Relaxed structures from a DFT study of an adatom of Ni on free-standing monolayer 2H-MoTe2

They can include metastable forms and reference structures, such as a clean host or a free molecule. Learned potentials proposed many of the starting structures, and made any amorphous part.

A slab (Mo36NiTe72, charge +2, net moment 2 μB), relaxed in r2SCAN+rVV10:
109
Lattice="21.2375 0 0 -10.6187 18.3922 0 0 0 20" pbc="T T F"
Te 10.622 2.048 7.639
Te 8.852 5.109 7.638
Te 12.388 5.111 7.639
Te -3.541 8.175 7.639
Te 3.544 8.173 7.638
Te 7.082 8.175 7.638
Te 10.622 8.174 7.637
Te 14.158 8.172 7.64
Te -5.307 11.24 7.638
Te -1.769 11.238 7.638
Te 1.771 11.241 7.638
Te 5.314 11.239 7.637
Te -3.546 14.31 7.649
Te 0.003 14.308 7.638
Te -1.767 17.371 7.639
Te 1.77 17.375 7.639
Te 0.004 2.034 7.744
Te 3.543 2.043 7.672
Te 7.077 2.049 7.652
Te 14.164 2.046 7.654
Te 17.697 2.046 7.676
Te -1.772 5.103 7.663
Te 1.774 5.105 7.663
Te 5.314 5.105 7.656
Te 15.93 5.106 7.653
Te 0.004 8.167 7.651
Te 8.856 11.24 7.657
Te 12.385 11.242 7.652
Te -7.084 14.303 7.667
Te 3.55 14.309 7.652
Te 7.086 14.306 7.663
Te 10.623 14.305 7.671
Te -8.857 17.377 7.742
Te -5.308 17.378 7.666
Te 5.314 17.378 7.662
Te 8.861 17.375 7.746
Mo 7.099 0.005 9.449
Mo 10.618 0.004 9.437
Mo 8.853 3.068 9.441
Mo 12.389 3.071 9.441
Mo -3.542 6.143 9.449
Mo 3.546 6.142 9.449
Mo 7.092 6.136 9.441
Mo 10.617 6.134 9.437
Mo 14.156 6.13 9.441
Mo -5.311 9.198 9.437
Mo -1.772 9.196 9.438
Mo 1.78 9.199 9.438
Mo 5.31 9.198 9.437
Mo 8.853 9.185 9.441
Mo 12.39 9.193 9.441
Mo 14.166 12.244 9.449
Mo -3.537 12.261 9.438
Mo -0.001 12.264 9.435
Mo 3.544 12.253 9.438
Mo 7.073 12.253 9.449
Mo -1.766 15.327 9.439
Mo 1.77 15.332 9.438
Mo 3.531 18.39 9.449
Mo 3.575 0.021 9.492
Mo 17.663 0.021 9.492
Mo 1.813 3.088 9.491
Mo 5.31 3.064 9.464
Mo 15.925 3.07 9.464
Mo 19.435 3.086 9.492
Mo -0.001 6.126 9.459
Mo 10.622 12.265 9.464
Mo -5.311 15.33 9.459
Mo 5.315 15.334 9.459
Mo 8.853 15.279 9.491
Mo 12.388 15.289 9.492
Mo 0.003 0.001 9.562
Te 7.099 2.048 11.248
Te 10.622 2.046 11.237
Te 14.142 2.046 11.247
Te 5.325 5.124 11.244
Te 8.856 5.111 11.239
Te 12.384 5.113 11.238
Te 15.919 5.125 11.248
Te -3.544 8.189 11.241
Te 0.004 8.188 11.238
Te 3.547 8.187 11.243
Te 7.08 8.176 11.238
Te 10.622 8.17 11.24
Te 14.159 8.173 11.237
Te -5.296 11.23 11.242
Te -1.766 11.241 11.235
Te 1.768 11.243 11.235
Te 5.303 11.23 11.243
Te 8.845 11.222 11.243
Te 12.396 11.223 11.248
Te -3.527 14.3 11.241
Te 0.003 14.304 11.235
Te 3.531 14.298 11.237
Te -1.754 17.367 11.242
Te 1.757 17.37 11.241
Te 3.571 2.06 11.291
Te 17.668 2.063 11.288
Te 0.005 2.17 11.286
Te -1.789 5.155 11.267
Te 1.791 5.157 11.266
Te -7.048 14.262 11.263
Te 7.05 14.266 11.266
Te 10.622 14.272 11.292
Te -8.738 17.308 11.289
Te 8.744 17.307 11.283
Te -5.255 17.367 11.264
Te 5.262 17.367 11.269
Ni 0.001 0.002 12.363

A slab (Mo36NiTe72, charge +2), relaxed in r2SCAN+rVV10:
109
Lattice="21.2375 0 0 -10.6187 18.3922 0 0 0 20" pbc="T T F"
Te 3.539 2.041 7.734
Te 7.072 2.043 7.713
Te 10.619 2.046 7.701
Te 14.166 2.044 7.711
Te 17.7 2.042 7.732
Te -1.767 5.094 7.729
Te 1.769 5.094 7.73
Te 5.311 5.104 7.713
Te 8.852 5.108 7.695
Te 12.385 5.109 7.694
Te 15.928 5.105 7.71
Te -3.54 8.173 7.696
Te 0.001 8.168 7.706
Te 3.542 8.171 7.697
Te 7.078 8.172 7.698
Te 10.619 8.178 7.693
Te 14.16 8.173 7.697
Te -5.308 11.243 7.695
Te -1.767 11.237 7.697
Te 1.769 11.237 7.697
Te 5.31 11.242 7.695
Te 8.856 11.242 7.711
Te 12.383 11.243 7.711
Te -7.084 14.308 7.724
Te -3.548 14.308 7.707
Te 0.001 14.309 7.699
Te 3.55 14.307 7.706
Te 7.086 14.308 7.722
Te 10.62 14.312 7.734
Te -5.319 17.378 7.731
Te -1.768 17.368 7.696
Te 1.769 17.368 7.695
Te 5.321 17.378 7.729
Te 0.001 2.017 7.802
Te -8.877 17.383 7.806
Te 8.878 17.383 7.805
Mo 5.308 3.069 9.525
Mo 8.846 3.069 9.499
Mo 12.392 3.07 9.498
Mo 15.93 3.069 9.522
Mo -3.544 6.141 9.506
Mo 0.001 6.138 9.519
Mo 3.545 6.14 9.508
Mo 7.091 6.129 9.499
Mo 10.619 6.138 9.494
Mo 14.148 6.129 9.497
Mo -5.307 9.202 9.494
Mo -1.775 9.194 9.497
Mo 1.777 9.194 9.498
Mo 5.308 9.202 9.495
Mo 8.848 9.188 9.498
Mo 12.391 9.188 9.497
Mo -7.072 12.248 9.506
Mo 7.074 12.248 9.505
Mo -3.534 12.256 9.498
Mo 0.001 12.264 9.495
Mo 3.537 12.255 9.497
Mo 10.619 12.267 9.522
Mo -5.308 15.327 9.52
Mo -1.772 15.326 9.499
Mo 1.774 15.327 9.498
Mo 5.31 15.327 9.518
Mo 8.85 15.288 9.549
Mo 12.39 15.289 9.55
Mo -3.518 18.389 9.509
Mo 0 18.39 9.496
Mo 3.519 18.389 9.507
Mo 0 0.011 9.625
Mo 3.557 0.024 9.553
Mo 17.681 0.026 9.55
Mo 1.806 3.066 9.553
Mo 19.432 3.066 9.552
Te 7.094 2.044 11.307
Te 10.62 2.045 11.292
Te 14.145 2.044 11.305
Te -1.788 5.145 11.319
Te 1.788 5.145 11.32
Te 5.322 5.124 11.306
Te 8.857 5.111 11.298
Te 12.382 5.111 11.297
Te 15.917 5.124 11.304
Te -3.545 8.186 11.3
Te 0.001 8.19 11.303
Te 3.546 8.185 11.301
Te 7.078 8.174 11.294
Te 10.62 8.173 11.297
Te 14.161 8.174 11.293
Te -5.299 11.233 11.301
Te -1.764 11.239 11.295
Te 1.767 11.239 11.295
Te 5.301 11.233 11.301
Te 8.845 11.224 11.303
Te 12.394 11.224 11.303
Te -7.053 14.266 11.323
Te -3.529 14.296 11.303
Te 0.001 14.305 11.294
Te 3.532 14.296 11.302
Te 7.054 14.267 11.322
Te 10.619 14.28 11.349
Te -5.267 17.369 11.32
Te -1.754 17.364 11.304
Te 1.756 17.365 11.303
Te 5.268 17.37 11.318
Te 3.566 2.056 11.355
Te 17.671 2.057 11.354
Te 0 2.194 11.406
Te -8.727 17.296 11.399
Te 8.726 17.296 11.398
Ni -0.002 0.005 12.307

A slab (Mo36NiTe72, charge +1, net moment 1 μB), relaxed in r2SCAN+rVV10:
109
Lattice="21.2375 0 0 -10.6187 18.3922 0 0 0 20" pbc="T T F"
Te 10.62 2.047 7.648
Te 8.852 5.111 7.646
Te 12.388 5.11 7.646
Te -3.541 8.176 7.648
Te 3.543 8.176 7.648
Te 7.084 8.174 7.648
Te 10.62 8.173 7.647
Te 14.157 8.173 7.649
Te -5.31 11.238 7.649
Te -1.77 11.24 7.649
Te 1.772 11.24 7.649
Te 5.312 11.238 7.649
Te 0.001 14.307 7.649
Te -1.768 17.373 7.648
Te 1.769 17.373 7.648
Te 0.001 2.035 7.747
Te 3.543 2.046 7.68
Te 7.078 2.048 7.66
Te 14.161 2.048 7.661
Te 17.696 2.045 7.68
Te -1.774 5.107 7.672
Te 1.776 5.107 7.671
Te 5.314 5.106 7.66
Te 15.927 5.106 7.661
Te 0.001 8.168 7.658
Te 8.855 11.24 7.663
Te 12.385 11.24 7.663
Te -7.084 14.303 7.673
Te -3.546 14.31 7.66
Te 3.548 14.31 7.661
Te 7.085 14.303 7.673
Te 10.619 14.302 7.681
Te -8.857 17.375 7.748
Te -5.309 17.377 7.672
Te 5.31 17.376 7.672
Te 8.857 17.375 7.749
Mo 10.62 0.003 9.444
Mo 8.854 3.071 9.446
Mo 12.385 3.071 9.446
Mo 7.087 6.132 9.446
Mo 10.621 6.131 9.443
Mo 14.153 6.131 9.447
Mo -5.309 9.196 9.444
Mo -1.773 9.197 9.446
Mo 1.775 9.197 9.446
Mo 5.313 9.196 9.444
Mo 8.853 9.19 9.448
Mo 12.387 9.191 9.448
Mo -3.541 12.259 9.447
Mo 0.001 12.262 9.444
Mo 3.543 12.258 9.447
Mo -1.767 15.331 9.447
Mo 1.768 15.331 9.447
Mo 3.576 0.022 9.495
Mo 7.094 0.002 9.455
Mo 14.145 0.001 9.455
Mo 17.663 0.022 9.496
Mo 1.807 3.087 9.494
Mo 5.313 3.068 9.468
Mo 15.927 3.067 9.469
Mo 19.432 3.086 9.495
Mo -3.547 6.144 9.454
Mo 0.002 6.128 9.464
Mo 3.549 6.143 9.454
Mo -7.072 12.249 9.456
Mo 7.074 12.249 9.456
Mo 10.62 12.26 9.471
Mo -5.313 15.33 9.465
Mo 5.314 15.33 9.466
Mo 8.851 15.286 9.497
Mo 12.388 15.286 9.496
Mo 0.001 0.001 9.562
Te 7.099 2.049 11.25
Te 10.62 2.046 11.241
Te 14.14 2.048 11.25
Te 5.323 5.124 11.25
Te 8.855 5.112 11.242
Te 12.385 5.112 11.243
Te -3.544 8.188 11.247
Te 0.001 8.187 11.244
Te 3.546 8.188 11.246
Te 7.082 8.173 11.242
Te 10.62 8.168 11.244
Te 14.158 8.173 11.241
Te -5.3 11.229 11.248
Te -1.767 11.241 11.241
Te 1.769 11.241 11.241
Te 5.302 11.228 11.248
Te -3.529 14.3 11.245
Te 0 14.304 11.241
Te 3.53 14.3 11.245
Te -1.755 17.37 11.246
Te 1.756 17.37 11.247
Te 3.571 2.062 11.29
Te 17.669 2.062 11.291
Te 0.001 2.17 11.286
Te 15.917 5.124 11.25
Te -1.79 5.156 11.267
Te 1.793 5.156 11.268
Te 8.844 11.221 11.252
Te 12.396 11.222 11.252
Te -7.049 14.264 11.269
Te 7.051 14.264 11.27
Te 10.619 14.271 11.293
Te -8.739 17.309 11.287
Te 8.742 17.309 11.288
Te -5.258 17.367 11.268
Te 5.259 17.367 11.269
Ni 0.002 0.002 12.354

A slab (Mo36NiTe72), relaxed in r2SCAN+rVV10:
109
Lattice="21.2375 0 0 -10.6187 18.3922 0 0 0 20" pbc="T T F"
Te 3.536 2.042 7.75
Te 7.074 2.046 7.727
Te 10.62 2.046 7.715
Te 14.166 2.046 7.727
Te 17.704 2.042 7.749
Te -1.768 5.101 7.739
Te 1.771 5.101 7.738
Te 5.309 5.104 7.727
Te 8.85 5.11 7.714
Te 12.39 5.109 7.714
Te 15.931 5.103 7.727
Te -3.538 8.175 7.713
Te 0.001 8.168 7.723
Te 3.541 8.176 7.713
Te 7.082 8.174 7.715
Te 10.62 8.175 7.714
Te 14.159 8.174 7.715
Te -5.308 11.241 7.713
Te -1.769 11.241 7.714
Te 1.771 11.241 7.713
Te 5.311 11.241 7.713
Te 8.855 11.244 7.727
Te 12.385 11.244 7.727
Te -7.086 14.31 7.738
Te -3.546 14.31 7.723
Te 0.001 14.307 7.713
Te 3.548 14.31 7.724
Te 7.088 14.31 7.738
Te 10.62 14.311 7.749
Te -5.316 17.376 7.738
Te -1.769 17.371 7.713
Te 1.771 17.371 7.713
Te 5.318 17.376 7.738
Te 0.001 2.017 7.818
Te -8.872 17.385 7.818
Te 8.874 17.385 7.818
Mo 7.093 -0.001 9.517
Mo 10.62 -0.001 9.508
Mo 14.146 -0.001 9.518
Mo 5.311 3.066 9.533
Mo 8.852 3.068 9.511
Mo 12.387 3.069 9.511
Mo 15.93 3.066 9.533
Mo -3.543 6.144 9.518
Mo 0.002 6.132 9.53
Mo 3.546 6.144 9.517
Mo 7.084 6.132 9.511
Mo 10.62 6.131 9.509
Mo 14.157 6.131 9.511
Mo -5.306 9.198 9.508
Mo -1.771 9.199 9.51
Mo 1.773 9.199 9.51
Mo 5.31 9.198 9.508
Mo 8.852 9.193 9.511
Mo 12.388 9.193 9.511
Mo -7.07 12.251 9.518
Mo -3.539 12.26 9.51
Mo 0.001 12.263 9.507
Mo 3.541 12.259 9.51
Mo 7.072 12.252 9.518
Mo 10.62 12.263 9.533
Mo -5.308 15.328 9.529
Mo -1.766 15.328 9.51
Mo 1.768 15.329 9.51
Mo 5.311 15.328 9.53
Mo 0.001 0.001 9.634
Mo 3.569 0.02 9.559
Mo 17.671 0.02 9.559
Mo 1.802 3.082 9.559
Mo 19.438 3.081 9.559
Mo 8.852 15.293 9.559
Mo 12.387 15.293 9.559
Te 7.093 2.045 11.313
Te 10.62 2.044 11.304
Te 14.146 2.045 11.313
Te -1.787 5.148 11.329
Te 1.79 5.148 11.329
Te 5.318 5.121 11.313
Te 8.853 5.111 11.305
Te 12.387 5.111 11.306
Te 15.923 5.121 11.313
Te -3.541 8.187 11.309
Te 0.001 8.187 11.309
Te 3.544 8.187 11.308
Te 7.08 8.175 11.304
Te 10.62 8.171 11.306
Te 14.161 8.175 11.303
Te -5.3 11.232 11.309
Te -1.767 11.242 11.304
Te 1.769 11.242 11.304
Te 5.302 11.232 11.309
Te 8.844 11.228 11.312
Te 12.396 11.228 11.313
Te -7.055 14.271 11.329
Te -3.529 14.3 11.309
Te 0.001 14.304 11.304
Te 3.531 14.3 11.309
Te 7.057 14.271 11.329
Te -5.267 17.368 11.329
Te -1.757 17.368 11.308
Te 1.759 17.368 11.309
Te 5.269 17.368 11.329
Te 3.561 2.056 11.354
Te 17.679 2.056 11.355
Te 0.002 2.191 11.407
Te 10.62 14.282 11.355
Te -8.721 17.298 11.407
Te 8.723 17.298 11.407
Ni 0.001 0.002 12.287

A slab (Mo36NiTe72, charge +1, net moment 1 μB), relaxed in HSE06:
109
Lattice="21.0747 0 0 -10.5374 18.2512 0 0 0 20" pbc="T T F"
Te 3.516 2.03 7.599
Te 7.024 2.032 7.581
Te 10.537 2.032 7.569
Te 14.051 2.032 7.582
Te 17.56 2.031 7.599
Te -1.761 5.065 7.593
Te 1.761 5.065 7.592
Te 5.271 5.068 7.581
Te 8.783 5.071 7.568
Te 12.292 5.071 7.568
Te 15.804 5.068 7.581
Te -3.514 8.112 7.569
Te 0 8.103 7.579
Te 3.515 8.112 7.568
Te 7.028 8.111 7.568
Te 10.538 8.11 7.567
Te 14.048 8.111 7.569
Te -5.27 11.153 7.568
Te -1.757 11.153 7.569
Te 1.758 11.154 7.568
Te 5.27 11.152 7.567
Te 8.785 11.154 7.581
Te 12.29 11.153 7.581
Te -7.032 14.194 7.592
Te -3.521 14.201 7.579
Te 0 14.198 7.568
Te 3.521 14.201 7.579
Te 7.033 14.194 7.591
Te 10.538 14.193 7.598
Te -5.271 17.245 7.592
Te -1.755 17.24 7.569
Te 1.755 17.24 7.568
Te 5.271 17.246 7.591
Te 0 2.018 7.664
Te -8.79 17.244 7.663
Te 8.79 17.244 7.664
Mo 3.542 0.022 9.407
Mo 7.038 0.002 9.368
Mo 10.538 0.002 9.357
Mo 14.037 0.001 9.368
Mo 17.53 0.023 9.407
Mo 5.272 3.044 9.381
Mo 8.785 3.047 9.36
Mo 12.29 3.047 9.361
Mo 15.804 3.045 9.381
Mo 1.79 3.059 9.407
Mo 19.285 3.058 9.407
Mo -3.52 6.095 9.369
Mo 0.001 6.078 9.377
Mo 3.519 6.095 9.368
Mo 7.031 6.086 9.36
Mo 10.538 6.085 9.357
Mo 14.044 6.085 9.361
Mo -5.269 9.126 9.357
Mo -1.76 9.126 9.359
Mo 1.76 9.126 9.359
Mo 5.27 9.126 9.356
Mo 8.784 9.12 9.36
Mo 12.291 9.121 9.36
Mo -7.019 12.157 9.368
Mo -3.515 12.165 9.359
Mo 0 12.168 9.355
Mo 3.515 12.165 9.358
Mo 7.019 12.157 9.367
Mo 10.538 12.165 9.38
Mo -5.275 15.213 9.377
Mo -1.755 15.213 9.359
Mo 1.755 15.214 9.359
Mo 5.276 15.214 9.377
Mo 8.785 15.172 9.406
Mo 12.29 15.173 9.406
Mo 0.001 0.001 9.469
Te 10.537 2.03 11.148
Te 8.786 5.074 11.149
Te 12.289 5.073 11.149
Te 0 8.122 11.15
Te 7.026 8.112 11.147
Te 10.537 8.107 11.149
Te 14.049 8.112 11.147
Te -1.754 11.155 11.145
Te 1.755 11.155 11.145
Te -3.504 14.191 11.149
Te 0 14.194 11.145
Te 3.505 14.191 11.148
Te 3.544 2.047 11.194
Te 7.043 2.033 11.156
Te 14.031 2.032 11.156
Te 17.531 2.047 11.195
Te 0 2.147 11.189
Te -1.776 5.111 11.173
Te 1.777 5.111 11.173
Te 5.281 5.085 11.156
Te 15.794 5.085 11.157
Te -3.517 8.125 11.152
Te 3.518 8.125 11.151
Te -5.26 11.144 11.152
Te 5.261 11.144 11.152
Te 8.775 11.137 11.155
Te 12.299 11.136 11.156
Te -7 14.158 11.172
Te 7 14.158 11.173
Te 10.538 14.16 11.194
Te -8.678 17.178 11.189
Te -5.223 17.235 11.173
Te -1.743 17.236 11.152
Te 1.743 17.236 11.152
Te 5.223 17.235 11.173
Te 8.68 17.179 11.185
Ni -0.001 0 12.433

A slab (Mo36NiTe72, charge +2), relaxed in HSE06:
109
Lattice="21.0747 0 0 -10.5374 18.2512 0 0 0 20" pbc="T T F"
Te 3.508 2.029 7.715
Te 7.023 2.031 7.697
Te 10.537 2.026 7.685
Te 14.054 2.032 7.697
Te 17.569 2.026 7.715
Te -1.757 5.063 7.708
Te 1.759 5.061 7.711
Te 5.266 5.062 7.699
Te 8.78 5.072 7.682
Te 12.297 5.07 7.682
Te 15.808 5.061 7.698
Te -3.508 8.112 7.681
Te 0 8.101 7.695
Te 3.51 8.114 7.681
Te 7.028 8.112 7.688
Te 10.537 8.107 7.683
Te 14.048 8.113 7.686
Te -5.269 11.151 7.682
Te -1.758 11.155 7.684
Te 1.76 11.153 7.685
Te 5.267 11.151 7.683
Te 8.784 11.159 7.698
Te 12.291 11.157 7.697
Te -7.036 14.203 7.712
Te -3.515 14.199 7.691
Te 0 14.193 7.683
Te 3.517 14.201 7.693
Te 7.037 14.201 7.713
Te 10.536 14.197 7.714
Te -5.278 17.24 7.709
Te -1.758 17.239 7.683
Te 1.76 17.237 7.683
Te 5.277 17.24 7.708
Te -0.001 1.994 7.795
Te -8.806 17.255 7.79
Te 8.807 17.256 7.791
Mo 3.543 0.028 9.525
Mo 7.032 0 9.484
Mo 14.042 0.001 9.484
Mo 17.529 0.024 9.525
Mo 5.269 3.034 9.5
Mo 12.286 3.047 9.478
Mo 15.81 3.034 9.499
Mo 1.787 3.054 9.526
Mo 8.788 3.05 9.478
Mo 19.286 3.06 9.525
Mo -3.52 6.099 9.485
Mo 0.001 6.077 9.497
Mo 3.521 6.103 9.486
Mo 7.026 6.083 9.479
Mo 10.54 6.076 9.475
Mo 14.048 6.087 9.478
Mo -5.262 9.121 9.474
Mo -1.757 9.13 9.477
Mo 1.756 9.127 9.478
Mo 5.265 9.122 9.476
Mo 8.789 9.125 9.479
Mo 12.285 9.122 9.478
Mo -7.014 12.159 9.484
Mo -3.518 12.168 9.476
Mo 0.002 12.164 9.474
Mo 3.518 12.17 9.478
Mo 7.012 12.155 9.486
Mo 10.54 12.166 9.5
Mo -5.263 15.205 9.495
Mo -1.751 15.214 9.476
Mo 1.749 15.212 9.477
Mo 5.268 15.206 9.496
Mo 8.796 15.181 9.526
Mo 12.278 15.178 9.525
Mo 0.002 18.244 9.474
Mo -10.534 18.243 9.615
Te 3.533 2.042 11.321
Te 7.042 2.03 11.275
Te 10.537 2.024 11.266
Te 14.035 2.031 11.275
Te 17.543 2.041 11.32
Te -1.776 5.107 11.294
Te 1.777 5.106 11.292
Te 5.275 5.078 11.275
Te 8.784 5.073 11.27
Te 12.294 5.072 11.27
Te 15.799 5.078 11.274
Te -3.512 8.123 11.274
Te -0.001 8.121 11.272
Te 3.513 8.125 11.276
Te 7.026 8.113 11.265
Te 10.537 8.103 11.27
Te 14.05 8.114 11.265
Te -5.26 11.142 11.272
Te 5.259 11.142 11.275
Te 8.775 11.142 11.276
Te 12.302 11.14 11.276
Te -1.756 11.157 11.266
Te 1.757 11.155 11.267
Te -7.005 14.164 11.289
Te -3.499 14.19 11.274
Te -0.001 14.191 11.267
Te 3.5 14.192 11.274
Te 7.006 14.163 11.289
Te 10.537 14.168 11.322
Te -5.23 17.233 11.291
Te -1.746 17.236 11.271
Te 1.748 17.235 11.272
Te 5.228 17.233 11.293
Te -0.001 2.166 11.361
Te -8.657 17.169 11.364
Te 8.658 17.17 11.364
Ni -10.535 18.248 12.319

A slab (Mo36NiTe72, charge -1, net moment 1 μB), relaxed in r2SCAN+rVV10:
109
Lattice="21.2375 0 0 -10.6187 18.3922 0 0 0 20" pbc="T T F"
Te 3.538 2.043 7.749
Te 7.075 2.047 7.729
Te 10.62 2.046 7.716
Te 14.166 2.047 7.729
Te 17.703 2.043 7.749
Te -1.768 5.101 7.741
Te 1.771 5.102 7.741
Te 5.31 5.104 7.729
Te 8.851 5.11 7.717
Te 12.391 5.11 7.716
Te 15.931 5.104 7.729
Te -3.537 8.175 7.716
Te 0.002 8.168 7.724
Te 3.541 8.175 7.716
Te 7.082 8.175 7.716
Te 10.621 8.175 7.717
Te 14.16 8.175 7.716
Te -5.308 11.241 7.716
Te -1.768 11.241 7.717
Te 1.772 11.241 7.716
Te 5.312 11.241 7.716
Te 8.856 11.245 7.729
Te 12.386 11.245 7.729
Te -7.085 14.311 7.742
Te -3.545 14.31 7.725
Te 0.002 14.307 7.716
Te 3.548 14.31 7.724
Te 7.089 14.311 7.741
Te 10.62 14.31 7.749
Te -5.315 17.376 7.741
Te -1.768 17.372 7.716
Te 1.772 17.372 7.716
Te 5.319 17.376 7.741
Te 0.002 2.019 7.82
Te -8.87 17.384 7.82
Te 8.873 17.384 7.821
Mo 7.093 0.001 9.517
Mo 10.621 0.002 9.507
Mo 14.148 0 9.517
Mo 5.311 3.067 9.533
Mo 8.854 3.068 9.511
Mo 12.386 3.068 9.511
Mo 15.93 3.067 9.532
Mo -3.543 6.143 9.517
Mo 0.002 6.135 9.529
Mo 3.547 6.143 9.517
Mo 7.084 6.134 9.511
Mo 10.621 6.132 9.508
Mo 14.157 6.134 9.511
Mo -5.307 9.198 9.507
Mo -1.768 9.198 9.51
Mo 1.772 9.199 9.509
Mo 5.312 9.197 9.507
Mo 8.851 9.193 9.511
Mo 12.391 9.193 9.511
Mo -7.071 12.252 9.517
Mo -3.537 12.262 9.51
Mo 0.002 12.263 9.507
Mo 3.541 12.262 9.509
Mo 7.074 12.252 9.517
Mo 10.621 12.263 9.533
Mo -5.305 15.327 9.529
Mo -1.767 15.327 9.51
Mo 1.77 15.328 9.509
Mo 5.31 15.327 9.529
Mo 0.002 0.001 9.631
Mo 3.571 0.025 9.557
Mo 17.669 0.025 9.558
Mo 1.807 3.081 9.557
Mo 19.434 3.08 9.558
Mo 8.857 15.29 9.558
Mo 12.384 15.29 9.558
Te 7.094 2.046 11.309
Te 10.62 2.044 11.301
Te 14.147 2.046 11.309
Te -1.786 5.148 11.325
Te 1.79 5.148 11.325
Te 5.319 5.121 11.309
Te 8.854 5.112 11.301
Te 12.387 5.112 11.301
Te 15.922 5.121 11.309
Te -3.541 8.187 11.305
Te 0.002 8.188 11.307
Te 3.545 8.187 11.304
Te 7.08 8.176 11.301
Te 10.621 8.172 11.301
Te 14.161 8.176 11.301
Te -5.299 11.232 11.305
Te -1.766 11.242 11.3
Te 1.77 11.242 11.3
Te 5.303 11.232 11.304
Te 8.845 11.228 11.309
Te 12.396 11.228 11.309
Te -7.054 14.272 11.325
Te -3.527 14.3 11.308
Te 0.002 14.304 11.3
Te 3.531 14.3 11.307
Te 7.057 14.272 11.325
Te -5.266 17.369 11.325
Te -1.756 17.369 11.304
Te 1.76 17.369 11.304
Te 5.27 17.368 11.325
Te 3.563 2.057 11.352
Te 17.678 2.057 11.353
Te 0.002 2.191 11.4
Te 10.62 14.281 11.353
Te -8.721 17.299 11.4
Te 8.725 17.299 11.399
Ni 0.002 0.002 12.284

A slab (Mo36NiTe72, charge -1, net moment 3 μB), relaxed in r2SCAN+rVV10:
109
Lattice="21.2375 0 0 -10.6187 18.3922 0 0 0 20" pbc="T T F"
Te -3.532 8.179 7.75
Te -7.001 14.268 7.685
Te 0.001 14.303 7.75
Te 7.004 14.268 7.685
Te 3.52 2.047 7.797
Te 7.065 2.044 7.78
Te 10.62 2.049 7.76
Te 14.175 2.044 7.78
Te 17.721 2.047 7.797
Te 0.002 2.109 7.775
Te -1.772 5.118 7.791
Te 1.775 5.119 7.79
Te 5.309 5.107 7.769
Te 8.851 5.112 7.758
Te 12.39 5.112 7.758
Te 15.932 5.107 7.769
Te 0.001 8.176 7.76
Te 3.535 8.179 7.75
Te 7.079 8.176 7.755
Te 10.62 8.189 7.765
Te 14.161 8.175 7.755
Te -5.295 11.23 7.761
Te -1.762 11.238 7.751
Te 1.764 11.238 7.751
Te 5.298 11.23 7.761
Te 8.844 11.26 7.769
Te 12.396 11.26 7.769
Te -3.524 14.308 7.77
Te 3.527 14.308 7.77
Te -5.316 17.365 7.784
Te -1.766 17.373 7.754
Te 1.769 17.374 7.754
Te 5.32 17.365 7.784
Te 10.62 14.357 7.858
Te -8.894 17.363 7.919
Te 8.898 17.364 7.919
Mo -5.298 9.186 9.548
Mo 5.301 9.186 9.548
Mo 0.001 12.261 9.548
Mo 3.591 0.032 9.6
Mo 10.62 0.002 9.551
Mo 17.651 0.032 9.6
Mo -1.77 3.091 9.604
Mo 1.773 3.093 9.604
Mo 5.297 3.077 9.578
Mo 8.852 3.071 9.555
Mo 12.389 3.071 9.555
Mo 15.945 3.076 9.577
Mo 7.084 6.135 9.554
Mo 10.621 6.136 9.551
Mo 14.157 6.134 9.553
Mo -3.552 6.16 9.559
Mo 0.002 6.155 9.573
Mo 3.555 6.161 9.56
Mo -1.766 9.202 9.551
Mo 1.769 9.202 9.551
Mo 8.837 9.205 9.552
Mo 12.404 9.205 9.552
Mo 10.62 12.239 9.569
Mo -7.044 12.276 9.558
Mo -3.52 12.252 9.55
Mo 3.522 12.252 9.55
Mo 7.047 12.277 9.558
Mo -8.626 15.176 9.59
Mo 8.629 15.177 9.59
Mo -5.308 15.298 9.57
Mo -1.748 15.332 9.551
Mo 1.751 15.332 9.551
Mo 5.311 15.298 9.57
Mo -3.522 18.378 9.561
Mo 3.525 18.378 9.561
Mo 0.003 0.225 9.661
Te 7.085 2.043 11.347
Te 10.62 2.047 11.345
Te 14.156 2.042 11.347
Te 8.854 5.115 11.346
Te 12.387 5.115 11.346
Te 7.078 8.178 11.346
Te 10.62 8.187 11.337
Te 14.162 8.178 11.345
Te -5.287 11.222 11.341
Te -1.76 11.24 11.348
Te 1.762 11.24 11.348
Te 5.29 11.223 11.341
Te 8.835 11.246 11.348
Te 12.404 11.246 11.348
Te -3.509 14.298 11.343
Te 0.001 14.3 11.35
Te 3.511 14.298 11.343
Te 10.62 14.338 11.306
Te 3.545 2.058 11.396
Te 17.696 2.057 11.396
Te 5.318 5.126 11.357
Te 15.923 5.125 11.356
Te -1.792 5.166 11.364
Te 1.795 5.167 11.364
Te -3.536 8.192 11.355
Te 0.001 8.197 11.356
Te 3.539 8.193 11.355
Te -8.761 17.287 11.372
Te 8.767 17.288 11.371
Te -5.271 17.356 11.367
Te -1.754 17.369 11.353
Te 1.757 17.369 11.353
Te 5.275 17.356 11.367
Te 0.002 2.27 11.536
Te -6.972 14.232 11.458
Te 6.975 14.232 11.458
Ni 0.003 0.035 12.315
